Relaxed structures from a DFT study of these cases:
- a 2-atom Rh cluster on Cu(111)
- a single Rh adatom on Cu(111)
- a 3-atom Rh cluster on Cu(111)
- a 4-atom Rh cluster on Cu(111)
- a 5-atom Rh cluster on Cu(111)
- a 6-atom Rh cluster on Cu(111)

They can include metastable forms and reference structures, such as a clean host or a free molecule. Learned potentials proposed many of the starting structures, and made any amorphous part.

A slab (Cu64Rh4, net moment 5.1 μB), relaxed in r2SCAN+rVV10 with the first 32 atoms held:
68
Lattice="10.0709 0 0 5.0354 8.7217 0 0 0 24.7" pbc="T T F"
Cu 1.259 0.727 2
Cu 3.777 0.727 2
Cu 6.294 0.727 2
Cu 8.812 0.727 2
Cu 2.518 2.907 2
Cu 5.035 2.907 2
Cu 7.553 2.907 2
Cu 10.071 2.907 2
Cu 3.777 5.088 2
Cu 6.294 5.088 2
Cu 8.812 5.088 2
Cu 11.33 5.088 2
Cu 5.035 7.268 2
Cu 7.553 7.268 2
Cu 10.071 7.268 2
Cu 12.589 7.268 2
Cu 2.518 1.454 4.056
Cu 5.035 1.454 4.056
Cu 7.553 1.454 4.056
Cu 10.071 1.454 4.056
Cu 3.777 3.634 4.056
Cu 6.294 3.634 4.056
Cu 8.812 3.634 4.056
Cu 11.33 3.634 4.056
Cu 5.035 5.814 4.056
Cu 7.553 5.814 4.056
Cu 10.071 5.814 4.056
Cu 12.589 5.814 4.056
Cu 6.294 7.995 4.056
Cu 8.812 7.995 4.056
Cu 11.33 7.995 4.056
Cu 13.848 7.995 4.056
Cu 5.033 0.003 6.077
Cu 10.068 0.006 6.117
Cu 3.773 2.184 6.081
Cu 6.294 2.185 6.08
Cu 8.816 2.175 6.116
Cu 11.321 2.175 6.116
Cu 2.519 4.355 6.08
Cu 5.034 4.36 6.078
Cu 7.548 4.356 6.081
Cu 10.068 4.359 6.103
Cu 3.78 6.539 6.081
Cu 6.287 6.54 6.08
Cu 8.807 6.538 6.078
Cu 11.331 6.538 6.077
Cu 7.551 8.72 6.103
Cu 12.586 8.72 6.103
Cu 3.781 0.787 8.112
Cu 6.283 0.79 8.109
Cu 2.517 2.907 8.138
Cu 5.033 2.93 8.113
Cu 7.548 2.908 8.138
Cu 3.795 5.074 8.113
Cu 6.271 5.074 8.113
Cu 8.754 5.063 8.115
Cu 11.384 5.06 8.11
Cu 7.502 7.229 8.112
Cu 12.635 7.227 8.114
Cu 5.033 7.263 8.138
Cu 10.07 7.268 8.076
Cu 1.27 0.716 8.186
Cu 8.793 0.716 8.189
Cu 10.068 2.921 8.186
Rh 10.076 5.697 10.083
Rh 8.706 8.054 10.083
Rh 11.436 8.064 10.081
Rh 10.077 7.275 11.927

A slab (Cu64Rh4, net moment 1.6 μB), relaxed in r2SCAN+rVV10 with the first 32 atoms held:
68
Lattice="10.0709 0 0 5.0354 8.7217 0 0 0 24.7" pbc="T T F"
Cu 1.259 0.727 2
Cu 3.777 0.727 2
Cu 6.294 0.727 2
Cu 8.812 0.727 2
Cu 2.518 2.907 2
Cu 5.035 2.907 2
Cu 7.553 2.907 2
Cu 10.071 2.907 2
Cu 3.777 5.088 2
Cu 6.294 5.088 2
Cu 8.812 5.088 2
Cu 11.33 5.088 2
Cu 5.035 7.268 2
Cu 7.553 7.268 2
Cu 10.071 7.268 2
Cu 12.589 7.268 2
Cu 2.518 1.454 4.056
Cu 5.035 1.454 4.056
Cu 7.553 1.454 4.056
Cu 10.071 1.454 4.056
Cu 3.777 3.634 4.056
Cu 6.294 3.634 4.056
Cu 8.812 3.634 4.056
Cu 11.33 3.634 4.056
Cu 5.035 5.814 4.056
Cu 7.553 5.814 4.056
Cu 10.071 5.814 4.056
Cu 12.589 5.814 4.056
Cu 6.294 7.995 4.056
Cu 8.812 7.995 4.056
Cu 11.33 7.995 4.056
Cu 13.848 7.995 4.056
Cu 0.002 0.004 6.109
Cu 5.037 0.001 6.076
Cu 1.266 2.178 6.072
Cu 3.783 2.181 6.084
Cu 6.292 2.181 6.085
Cu 8.808 2.178 6.072
Cu 5.037 4.37 6.114
Cu 7.558 4.36 6.109
Cu 10.072 4.368 6.072
Cu 12.587 4.36 6.109
Cu 3.785 6.538 6.114
Cu 6.289 6.538 6.114
Cu 8.812 6.546 6.084
Cu 11.333 6.546 6.084
Cu 7.558 8.719 6.084
Cu 12.588 8.719 6.085
Cu 10.074 2.909 8.04
Cu 1.314 0.704 8.123
Cu 3.8 0.715 8.113
Cu 6.276 0.716 8.113
Cu 8.761 0.706 8.125
Cu 2.566 2.872 8.124
Cu 5.037 2.903 8.138
Cu 7.509 2.873 8.125
Cu 8.82 5.147 8.123
Cu 11.323 5.147 8.124
Cu 7.559 7.271 8.137
Cu 10.073 7.294 8.113
Cu 12.586 7.272 8.137
Cu 3.763 5.08 8.186
Cu 6.31 5.08 8.185
Cu 5.037 7.285 8.185
Rh 10.075 1.394 10.094
Rh 8.763 3.667 10.094
Rh 11.389 3.668 10.093
Rh 10.077 2.91 11.955

A slab (Cu64Rh4, net moment 3.3 μB), relaxed in RPBE with the first 32 atoms held:
68
Lattice="10.3891 0 0 5.1946 8.9972 0 0 0 25.4805" pbc="T T F"
Cu 1.299 0.75 2.063
Cu 3.896 0.75 2.063
Cu 6.493 0.75 2.063
Cu 9.091 0.75 2.063
Cu 2.598 2.999 2.063
Cu 5.194 2.999 2.063
Cu 7.792 2.999 2.063
Cu 10.389 2.999 2.063
Cu 3.896 5.249 2.063
Cu 6.493 5.249 2.063
Cu 9.091 5.249 2.063
Cu 11.688 5.249 2.063
Cu 5.194 7.498 2.063
Cu 7.792 7.498 2.063
Cu 10.389 7.498 2.063
Cu 12.987 7.498 2.063
Cu 2.598 1.5 4.184
Cu 5.194 1.5 4.184
Cu 7.792 1.5 4.184
Cu 10.389 1.5 4.184
Cu 3.896 3.749 4.184
Cu 6.493 3.749 4.184
Cu 9.091 3.749 4.184
Cu 11.688 3.749 4.184
Cu 5.194 5.998 4.184
Cu 7.792 5.998 4.184
Cu 10.389 5.998 4.184
Cu 12.987 5.998 4.184
Cu 6.493 8.248 4.184
Cu 9.091 8.248 4.184
Cu 11.688 8.248 4.184
Cu 14.286 8.248 4.184
Cu 11.675 6.756 6.219
Cu 2.595 0.001 6.294
Cu 5.197 0.002 6.287
Cu 7.794 0.023 6.256
Cu 3.895 2.249 6.291
Cu 6.496 2.244 6.292
Cu 9.106 2.241 6.315
Cu 11.692 2.26 6.307
Cu 2.615 4.494 6.251
Cu 5.203 4.493 6.282
Cu 7.798 4.499 6.291
Cu 10.371 4.486 6.256
Cu 3.909 6.735 6.252
Cu 6.493 6.749 6.292
Cu 9.09 6.746 6.286
Cu 15.577 8.988 6.307
Cu 11.689 5.232 8.216
Cu 13.003 7.51 8.217
Cu 1.294 0.752 8.391
Cu 3.893 0.755 8.39
Cu 6.489 0.764 8.435
Cu 2.618 2.986 8.438
Cu 5.21 2.988 8.387
Cu 7.8 2.994 8.391
Cu 3.942 5.221 8.388
Cu 6.509 5.24 8.387
Cu 9.073 5.245 8.432
Cu 5.214 7.485 8.44
Cu 7.784 7.497 8.389
Cu 10.354 7.516 8.386
Cu 9.088 0.742 8.451
Cu 10.396 3.009 8.455
Rh 12.783 4.678 10.421
Rh 10.644 5.907 10.408
Rh 14.02 6.824 10.422
Rh 11.887 8.061 10.41

A slab (Cu64Rh4, net moment 2.6 μB), relaxed in PBEsol with the first 32 atoms held:
68
Lattice="10.08 0 0 5.04 8.7295 0 0 0 24.7222" pbc="T T F"
Cu 1.26 0.728 2.002
Cu 3.78 0.728 2.002
Cu 6.3 0.728 2.002
Cu 8.82 0.728 2.002
Cu 2.52 2.91 2.002
Cu 5.04 2.91 2.002
Cu 7.56 2.91 2.002
Cu 10.08 2.91 2.002
Cu 3.78 5.093 2.002
Cu 6.3 5.093 2.002
Cu 8.82 5.093 2.002
Cu 11.34 5.093 2.002
Cu 5.04 7.275 2.002
Cu 7.56 7.275 2.002
Cu 10.08 7.275 2.002
Cu 12.6 7.275 2.002
Cu 2.52 1.455 4.06
Cu 5.04 1.455 4.06
Cu 7.56 1.455 4.06
Cu 10.08 1.455 4.06
Cu 3.78 3.637 4.06
Cu 6.3 3.637 4.06
Cu 8.82 3.637 4.06
Cu 11.34 3.637 4.06
Cu 5.04 5.819 4.06
Cu 7.56 5.819 4.06
Cu 10.08 5.819 4.06
Cu 12.6 5.819 4.06
Cu 6.3 8.002 4.06
Cu 8.82 8.002 4.06
Cu 11.34 8.002 4.06
Cu 13.861 8.002 4.06
Cu 11.325 6.556 6.035
Cu 2.518 0.001 6.116
Cu 5.041 0.004 6.105
Cu 7.563 0.027 6.075
Cu 3.78 2.18 6.111
Cu 6.303 2.18 6.112
Cu 8.834 2.175 6.137
Cu 11.342 2.191 6.127
Cu 10.059 4.35 6.075
Cu 2.539 4.357 6.068
Cu 5.051 4.358 6.101
Cu 7.563 4.363 6.111
Cu 3.796 6.535 6.069
Cu 6.301 6.548 6.112
Cu 8.816 6.545 6.104
Cu 15.114 8.723 6.127
Cu 11.342 5.077 7.968
Cu 12.616 7.285 7.969
Cu 3.825 5.065 8.136
Cu 10.046 7.292 8.134
Cu 1.256 0.73 8.155
Cu 3.779 0.731 8.156
Cu 6.295 0.747 8.187
Cu 8.816 0.718 8.216
Cu 2.541 2.892 8.19
Cu 5.054 2.9 8.153
Cu 7.569 2.905 8.156
Cu 10.088 2.921 8.219
Cu 6.314 5.085 8.153
Cu 8.798 5.085 8.184
Cu 5.064 7.265 8.193
Cu 7.554 7.273 8.156
Rh 12.4 4.527 10.118
Rh 10.316 5.724 10.106
Rh 13.611 6.627 10.119
Rh 11.534 7.833 10.108

A slab (Cu64Rh4, net moment 1.7 μB), relaxed in RPBE with the first 32 atoms held:
68
Lattice="10.3891 0 0 5.1946 8.9972 0 0 0 25.4805" pbc="T T F"
Cu 1.299 0.75 2.063
Cu 3.896 0.75 2.063
Cu 6.493 0.75 2.063
Cu 9.091 0.75 2.063
Cu 2.598 2.999 2.063
Cu 5.194 2.999 2.063
Cu 7.792 2.999 2.063
Cu 10.389 2.999 2.063
Cu 3.896 5.249 2.063
Cu 6.493 5.249 2.063
Cu 9.091 5.249 2.063
Cu 11.688 5.249 2.063
Cu 5.194 7.498 2.063
Cu 7.792 7.498 2.063
Cu 10.389 7.498 2.063
Cu 12.987 7.498 2.063
Cu 2.598 1.5 4.184
Cu 5.194 1.5 4.184
Cu 7.792 1.5 4.184
Cu 10.389 1.5 4.184
Cu 3.896 3.749 4.184
Cu 6.493 3.749 4.184
Cu 9.091 3.749 4.184
Cu 11.688 3.749 4.184
Cu 5.194 5.998 4.184
Cu 7.792 5.998 4.184
Cu 10.389 5.998 4.184
Cu 12.987 5.998 4.184
Cu 6.493 8.248 4.184
Cu 9.091 8.248 4.184
Cu 11.688 8.248 4.184
Cu 14.286 8.248 4.184
Cu 5.195 0.005 6.262
Cu 10.389 0.008 6.298
Cu 9.098 2.245 6.298
Cu 11.681 2.245 6.298
Cu 3.894 2.25 6.271
Cu 6.495 2.25 6.271
Cu 2.598 4.497 6.271
Cu 5.195 4.499 6.258
Cu 7.792 4.497 6.271
Cu 10.389 4.505 6.295
Cu 3.898 6.749 6.271
Cu 6.492 6.749 6.271
Cu 9.086 6.746 6.262
Cu 11.693 6.746 6.262
Cu 7.797 8.994 6.295
Cu 12.981 8.994 6.295
Cu 10.389 7.497 8.293
Cu 1.312 0.742 8.427
Cu 9.077 0.742 8.427
Cu 3.901 0.804 8.385
Cu 6.489 0.804 8.385
Cu 2.602 3.002 8.377
Cu 5.195 3.023 8.354
Cu 7.787 3.002 8.377
Cu 10.389 3.015 8.428
Cu 3.917 5.237 8.353
Cu 6.473 5.237 8.353
Cu 9.041 5.225 8.384
Cu 11.738 5.225 8.383
Cu 5.195 7.492 8.377
Cu 7.747 7.467 8.384
Cu 13.032 7.467 8.384
Rh 10.389 5.958 10.398
Rh 9.058 8.265 10.398
Rh 11.721 8.265 10.398
Rh 10.389 7.495 12.301

A slab (Cu64Rh4, net moment 1.5 μB), relaxed in PBEsol with the first 32 atoms held:
68
Lattice="10.08 0 0 5.04 8.7295 0 0 0 24.7222" pbc="T T F"
Cu 1.26 0.728 2.002
Cu 3.78 0.728 2.002
Cu 6.3 0.728 2.002
Cu 8.82 0.728 2.002
Cu 2.52 2.91 2.002
Cu 5.04 2.91 2.002
Cu 7.56 2.91 2.002
Cu 10.08 2.91 2.002
Cu 3.78 5.093 2.002
Cu 6.3 5.093 2.002
Cu 8.82 5.093 2.002
Cu 11.34 5.093 2.002
Cu 5.04 7.275 2.002
Cu 7.56 7.275 2.002
Cu 10.08 7.275 2.002
Cu 12.6 7.275 2.002
Cu 2.52 1.455 4.06
Cu 5.04 1.455 4.06
Cu 7.56 1.455 4.06
Cu 10.08 1.455 4.06
Cu 3.78 3.637 4.06
Cu 6.3 3.637 4.06
Cu 8.82 3.637 4.06
Cu 11.34 3.637 4.06
Cu 5.04 5.819 4.06
Cu 7.56 5.819 4.06
Cu 10.08 5.819 4.06
Cu 12.6 5.819 4.06
Cu 6.3 8.002 4.06
Cu 8.82 8.002 4.06
Cu 11.34 8.002 4.06
Cu 13.861 8.002 4.06
Cu 5.04 0.008 6.078
Cu 10.08 0.008 6.12
Cu 3.778 2.186 6.089
Cu 6.302 2.187 6.088
Cu 8.827 2.178 6.12
Cu 11.333 2.178 6.12
Cu 2.523 4.36 6.088
Cu 5.04 4.365 6.081
Cu 7.558 4.361 6.089
Cu 10.08 4.367 6.114
Cu 3.785 6.547 6.088
Cu 6.295 6.547 6.088
Cu 8.813 6.543 6.078
Cu 11.347 6.543 6.077
Cu 7.562 8.728 6.114
Cu 12.597 8.728 6.114
Cu 10.081 7.275 8.04
Cu 3.786 0.787 8.134
Cu 6.293 0.788 8.133
Cu 2.523 2.912 8.141
Cu 5.04 2.934 8.116
Cu 7.556 2.912 8.141
Cu 3.801 5.08 8.116
Cu 6.279 5.08 8.116
Cu 8.765 5.068 8.134
Cu 11.395 5.067 8.132
Cu 7.512 7.239 8.134
Cu 12.648 7.238 8.134
Cu 5.04 7.27 8.141
Cu 1.274 0.719 8.193
Cu 8.804 0.719 8.193
Cu 10.08 2.927 8.193
Rh 10.083 5.765 10.086
Rh 8.774 8.028 10.087
Rh 11.389 8.031 10.086
Rh 10.083 7.275 11.943

A slab (Cu64Rh5, net moment 5.7 μB), relaxed in r2SCAN+rVV10 with the first 32 atoms held:
69
Lattice="10.0709 0 0 5.0354 8.7217 0 0 0 24.7" pbc="T T F"
Cu 1.259 0.727 2
Cu 3.777 0.727 2
Cu 6.294 0.727 2
Cu 8.812 0.727 2
Cu 2.518 2.907 2
Cu 5.035 2.907 2
Cu 7.553 2.907 2
Cu 10.071 2.907 2
Cu 3.777 5.088 2
Cu 6.294 5.088 2
Cu 8.812 5.088 2
Cu 11.33 5.088 2
Cu 5.035 7.268 2
Cu 7.553 7.268 2
Cu 10.071 7.268 2
Cu 12.589 7.268 2
Cu 2.518 1.454 4.056
Cu 5.035 1.454 4.056
Cu 7.553 1.454 4.056
Cu 10.071 1.454 4.056
Cu 3.777 3.634 4.056
Cu 6.294 3.634 4.056
Cu 8.812 3.634 4.056
Cu 11.33 3.634 4.056
Cu 5.035 5.814 4.056
Cu 7.553 5.814 4.056
Cu 10.071 5.814 4.056
Cu 12.589 5.814 4.056
Cu 6.294 7.995 4.056
Cu 8.812 7.995 4.056
Cu 11.33 7.995 4.056
Cu 13.848 7.995 4.056
Cu 2.52 0.004 6.024
Cu 7.546 0.008 6.122
Cu 3.778 2.193 6.081
Cu 6.297 2.181 6.117
Cu 8.815 2.174 6.135
Cu 11.326 2.206 6.071
Cu 2.519 4.363 6.103
Cu 5.039 4.352 6.118
Cu 7.552 4.365 6.133
Cu 10.057 4.355 6.137
Cu 3.774 6.539 6.098
Cu 6.274 6.529 6.065
Cu 8.832 6.527 6.07
Cu 11.335 6.54 6.099
Cu 10.082 8.719 6.081
Cu 15.085 8.709 6.067
Cu 1.231 0.743 7.976
Cu 3.758 0.716 8.04
Cu 7.553 7.25 7.972
Cu 3.77 5.091 8.145
Cu 11.328 5.086 8.149
Cu 10.116 7.248 8.142
Cu 12.595 7.259 8.145
Cu 6.302 0.72 8.192
Cu 8.796 0.716 8.208
Cu 2.52 2.948 8.156
Cu 5.034 2.917 8.182
Cu 7.549 2.908 8.181
Cu 10.073 2.903 8.219
Cu 6.277 5.073 8.199
Cu 8.804 5.103 8.229
Cu 5.014 7.247 8.153
Rh 2.342 1.372 10.106
Rh 8.687 7.871 10.098
Rh 0.273 0.091 10.166
Rh 4.851 1.37 10.187
Rh 6.558 6.686 10.159

A slab (Cu64Rh5, net moment 5.9 μB), relaxed in r2SCAN+rVV10 with the first 32 atoms held:
69
Lattice="10.0709 0 0 5.0354 8.7217 0 0 0 24.7" pbc="T T F"
Cu 1.259 0.727 2
Cu 3.777 0.727 2
Cu 6.294 0.727 2
Cu 8.812 0.727 2
Cu 2.518 2.907 2
Cu 5.035 2.907 2
Cu 7.553 2.907 2
Cu 10.071 2.907 2
Cu 3.777 5.088 2
Cu 6.294 5.088 2
Cu 8.812 5.088 2
Cu 11.33 5.088 2
Cu 5.035 7.268 2
Cu 7.553 7.268 2
Cu 10.071 7.268 2
Cu 12.589 7.268 2
Cu 2.518 1.454 4.056
Cu 5.035 1.454 4.056
Cu 7.553 1.454 4.056
Cu 10.071 1.454 4.056
Cu 3.777 3.634 4.056
Cu 6.294 3.634 4.056
Cu 8.812 3.634 4.056
Cu 11.33 3.634 4.056
Cu 5.035 5.814 4.056
Cu 7.553 5.814 4.056
Cu 10.071 5.814 4.056
Cu 12.589 5.814 4.056
Cu 6.294 7.995 4.056
Cu 8.812 7.995 4.056
Cu 11.33 7.995 4.056
Cu 13.848 7.995 4.056
Cu 6.295 2.17 6.036
Cu 5.031 4.375 6.049
Cu 7.56 4.375 6.049
Cu 2.519 0 6.123
Cu 5.034 0.007 6.109
Cu 7.556 0.007 6.109
Cu 3.75 2.167 6.072
Cu 8.841 2.167 6.072
Cu 11.33 2.186 6.146
Cu 2.523 4.356 6.116
Cu 10.068 4.356 6.116
Cu 11.331 6.542 6.111
Cu 6.295 6.561 6.08
Cu 8.81 6.551 6.106
Cu 13.852 6.552 6.107
Cu 5.037 8.721 6.124
Cu 5.014 2.913 7.974
Cu 7.576 2.911 7.973
Cu 6.297 5.085 8.041
Cu 11.331 5.085 8.147
Cu 10.076 7.278 8.147
Cu 12.587 7.277 8.148
Cu 1.26 0.731 8.19
Cu 3.764 0.717 8.199
Cu 6.296 0.712 8.155
Cu 8.829 0.715 8.198
Cu 2.53 2.909 8.224
Cu 10.059 2.909 8.226
Cu 3.747 5.12 8.153
Cu 8.845 5.122 8.153
Cu 5.036 7.279 8.19
Cu 7.556 7.282 8.186
Rh 5.01 4.189 10.108
Rh 7.589 4.184 10.108
Rh 5.057 1.749 10.152
Rh 7.538 1.745 10.152
Rh 6.306 6.343 10.204

A slab (Cu64Rh5, net moment 6.3 μB), relaxed in r2SCAN+rVV10 with the first 32 atoms held:
69
Lattice="10.0709 0 0 5.0354 8.7217 0 0 0 24.7" pbc="T T F"
Cu 1.259 0.727 2
Cu 3.777 0.727 2
Cu 6.294 0.727 2
Cu 8.812 0.727 2
Cu 2.518 2.907 2
Cu 5.035 2.907 2
Cu 7.553 2.907 2
Cu 10.071 2.907 2
Cu 3.777 5.088 2
Cu 6.294 5.088 2
Cu 8.812 5.088 2
Cu 11.33 5.088 2
Cu 5.035 7.268 2
Cu 7.553 7.268 2
Cu 10.071 7.268 2
Cu 12.589 7.268 2
Cu 2.518 1.454 4.056
Cu 5.035 1.454 4.056
Cu 7.553 1.454 4.056
Cu 10.071 1.454 4.056
Cu 3.777 3.634 4.056
Cu 6.294 3.634 4.056
Cu 8.812 3.634 4.056
Cu 11.33 3.634 4.056
Cu 5.035 5.814 4.056
Cu 7.553 5.814 4.056
Cu 10.071 5.814 4.056
Cu 12.589 5.814 4.056
Cu 6.294 7.995 4.056
Cu 8.812 7.995 4.056
Cu 11.33 7.995 4.056
Cu 13.848 7.995 4.056
Cu 10.067 4.372 6.045
Cu 2.527 -0.001 6.097
Cu 5.042 0.012 6.095
Cu 10.075 0.011 6.112
Cu 1.283 2.178 6.069
Cu 3.792 2.181 6.096
Cu 6.295 2.183 6.095
Cu 8.799 2.172 6.071
Cu 2.54 4.355 6.069
Cu 5.049 4.368 6.097
Cu 7.559 4.362 6.099
Cu 6.303 6.546 6.113
Cu 8.823 6.549 6.099
Cu 13.848 6.547 6.112
Cu 11.339 6.569 6.071
Cu 12.608 8.72 6.133
Cu 10.072 2.881 7.986
Cu 11.361 5.113 7.986
Cu 6.303 0.731 8.145
Cu 2.564 2.89 8.137
Cu 7.52 2.895 8.146
Cu 8.796 5.107 8.13
Cu 5.043 7.274 8.145
Cu 10.073 7.317 8.146
Cu 1.287 0.688 8.155
Cu 3.787 0.731 8.152
Cu 8.827 0.741 8.219
Cu 5.045 2.911 8.152
Cu 3.832 5.097 8.155
Cu 6.311 5.086 8.158
Cu 7.571 7.269 8.158
Cu 12.591 7.262 8.219
Rh 11.159 2.297 10.135
Rh 8.997 3.541 10.123
Rh 12.41 4.463 10.136
Rh 10.253 5.716 10.122
Rh 10.692 4.012 11.968

A slab (Cu64Rh5, net moment 3.7 μB), relaxed in RPBE with the first 32 atoms held:
69
Lattice="10.3891 0 0 5.1946 8.9972 0 0 0 25.4805" pbc="T T F"
Cu 1.299 0.75 2.063
Cu 3.896 0.75 2.063
Cu 6.493 0.75 2.063
Cu 9.091 0.75 2.063
Cu 2.598 2.999 2.063
Cu 5.194 2.999 2.063
Cu 7.792 2.999 2.063
Cu 10.389 2.999 2.063
Cu 3.896 5.249 2.063
Cu 6.493 5.249 2.063
Cu 9.091 5.249 2.063
Cu 11.688 5.249 2.063
Cu 5.194 7.498 2.063
Cu 7.792 7.498 2.063
Cu 10.389 7.498 2.063
Cu 12.987 7.498 2.063
Cu 2.598 1.5 4.184
Cu 5.194 1.5 4.184
Cu 7.792 1.5 4.184
Cu 10.389 1.5 4.184
Cu 3.896 3.749 4.184
Cu 6.493 3.749 4.184
Cu 9.091 3.749 4.184
Cu 11.688 3.749 4.184
Cu 5.194 5.998 4.184
Cu 7.792 5.998 4.184
Cu 10.389 5.998 4.184
Cu 12.987 5.998 4.184
Cu 6.493 8.248 4.184
Cu 9.091 8.248 4.184
Cu 11.688 8.248 4.184
Cu 14.286 8.248 4.184
Cu 2.599 0.003 6.208
Cu 7.784 0.011 6.313
Cu 6.495 2.25 6.303
Cu 9.093 2.24 6.325
Cu 3.899 2.263 6.265
Cu 11.685 2.276 6.255
Cu 2.598 4.498 6.288
Cu 5.201 4.488 6.31
Cu 7.786 4.504 6.325
Cu 10.374 4.492 6.317
Cu 3.897 6.748 6.288
Cu 6.47 6.736 6.253
Cu 9.11 6.733 6.254
Cu 11.69 6.749 6.285
Cu 10.401 8.994 6.265
Cu 15.562 8.982 6.253
Cu 1.271 0.768 8.213
Cu 7.792 7.474 8.211
Cu 3.879 0.74 8.278
Cu 2.603 3.037 8.413
Cu 5.198 3.004 8.44
Cu 7.788 2.995 8.428
Cu 11.685 5.246 8.387
Cu 3.888 5.252 8.381
Cu 5.174 7.482 8.427
Cu 10.427 7.481 8.403
Cu 12.985 7.489 8.384
Cu 6.495 0.749 8.451
Cu 9.081 0.731 8.473
Cu 10.393 2.994 8.465
Cu 6.472 5.242 8.473
Cu 9.084 5.259 8.471
Rh 2.427 1.38 10.385
Rh 8.923 8.155 10.38
Rh 0.335 0.115 10.468
Rh 4.976 1.403 10.487
Rh 6.781 6.961 10.463

A slab (Cu64Rh5, net moment 3.3 μB), relaxed in PBEsol with the first 32 atoms held:
69
Lattice="10.08 0 0 5.04 8.7295 0 0 0 24.7222" pbc="T T F"
Cu 1.26 0.728 2.002
Cu 3.78 0.728 2.002
Cu 6.3 0.728 2.002
Cu 8.82 0.728 2.002
Cu 2.52 2.91 2.002
Cu 5.04 2.91 2.002
Cu 7.56 2.91 2.002
Cu 10.08 2.91 2.002
Cu 3.78 5.093 2.002
Cu 6.3 5.093 2.002
Cu 8.82 5.093 2.002
Cu 11.34 5.093 2.002
Cu 5.04 7.275 2.002
Cu 7.56 7.275 2.002
Cu 10.08 7.275 2.002
Cu 12.6 7.275 2.002
Cu 2.52 1.455 4.06
Cu 5.04 1.455 4.06
Cu 7.56 1.455 4.06
Cu 10.08 1.455 4.06
Cu 3.78 3.637 4.06
Cu 6.3 3.637 4.06
Cu 8.82 3.637 4.06
Cu 11.34 3.637 4.06
Cu 5.04 5.819 4.06
Cu 7.56 5.819 4.06
Cu 10.08 5.819 4.06
Cu 12.6 5.819 4.06
Cu 6.3 8.002 4.06
Cu 8.82 8.002 4.06
Cu 11.34 8.002 4.06
Cu 13.861 8.002 4.06
Cu 2.523 0.004 6.023
Cu 7.554 0.008 6.129
Cu 3.783 2.197 6.086
Cu 6.304 2.184 6.125
Cu 8.823 2.176 6.144
Cu 11.337 2.211 6.076
Cu 2.521 4.367 6.108
Cu 5.045 4.356 6.126
Cu 7.558 4.369 6.143
Cu 10.066 4.358 6.143
Cu 6.277 6.534 6.069
Cu 8.841 6.531 6.074
Cu 11.345 6.546 6.105
Cu 13.857 6.545 6.106
Cu 10.094 8.726 6.085
Cu 15.096 8.715 6.07
Cu 1.233 0.741 7.968
Cu 3.764 0.718 8.036
Cu 7.556 7.257 7.966
Cu 6.306 0.723 8.2
Cu 8.802 0.713 8.22
Cu 2.526 2.95 8.167
Cu 5.043 2.919 8.192
Cu 7.56 2.908 8.194
Cu 10.085 2.903 8.232
Cu 3.773 5.095 8.15
Cu 6.281 5.08 8.215
Cu 8.812 5.108 8.239
Cu 11.337 5.089 8.154
Cu 5.016 7.256 8.166
Cu 10.122 7.256 8.154
Cu 12.599 7.266 8.153
Rh 2.35 1.34 10.081
Rh 6.57 6.721 10.147
Rh 8.665 7.898 10.074
Rh 0.294 0.108 10.152
Rh 4.848 1.365 10.184

A slab (Cu64Rh5, net moment 5.4 μB), relaxed in RPBE with the first 32 atoms held:
69
Lattice="10.3891 0 0 5.1946 8.9972 0 0 0 25.4805" pbc="T T F"
Cu 1.299 0.75 2.063
Cu 3.896 0.75 2.063
Cu 6.493 0.75 2.063
Cu 9.091 0.75 2.063
Cu 2.598 2.999 2.063
Cu 5.194 2.999 2.063
Cu 7.792 2.999 2.063
Cu 10.389 2.999 2.063
Cu 3.896 5.249 2.063
Cu 6.493 5.249 2.063
Cu 9.091 5.249 2.063
Cu 11.688 5.249 2.063
Cu 5.194 7.498 2.063
Cu 7.792 7.498 2.063
Cu 10.389 7.498 2.063
Cu 12.987 7.498 2.063
Cu 2.598 1.5 4.184
Cu 5.194 1.5 4.184
Cu 7.792 1.5 4.184
Cu 10.389 1.5 4.184
Cu 3.896 3.749 4.184
Cu 6.493 3.749 4.184
Cu 9.091 3.749 4.184
Cu 11.688 3.749 4.184
Cu 5.194 5.998 4.184
Cu 7.792 5.998 4.184
Cu 10.389 5.998 4.184
Cu 12.987 5.998 4.184
Cu 6.493 8.248 4.184
Cu 9.091 8.248 4.184
Cu 11.688 8.248 4.184
Cu 14.286 8.248 4.184
Cu 10.379 4.504 6.234
Cu 5.193 0.004 6.282
Cu 10.387 0.008 6.301
Cu 1.315 2.243 6.257
Cu 3.902 2.245 6.282
Cu 6.489 2.248 6.282
Cu 9.071 2.237 6.258
Cu 2.611 4.487 6.257
Cu 5.198 4.501 6.284
Cu 7.793 4.494 6.289
Cu 6.493 6.747 6.297
Cu 9.094 6.749 6.289
Cu 14.277 6.745 6.301
Cu 11.688 6.77 6.258
Cu 7.791 8.992 6.283
Cu 13 8.989 6.317
Cu 10.384 2.963 8.232
Cu 11.716 5.27 8.231
Cu 1.321 0.711 8.419
Cu 3.901 0.746 8.392
Cu 6.496 0.748 8.385
Cu 2.639 2.975 8.398
Cu 5.2 2.997 8.392
Cu 7.757 2.985 8.41
Cu 3.94 5.248 8.419
Cu 6.501 5.242 8.397
Cu 9.066 5.263 8.39
Cu 5.195 7.497 8.387
Cu 7.801 7.495 8.397
Cu 10.384 7.535 8.41
Cu 9.098 0.758 8.466
Cu 12.983 7.487 8.466
Rh 11.5 2.391 10.434
Rh 9.304 3.655 10.42
Rh 12.77 4.59 10.434
Rh 10.577 5.861 10.419
Rh 11.027 4.131 12.286
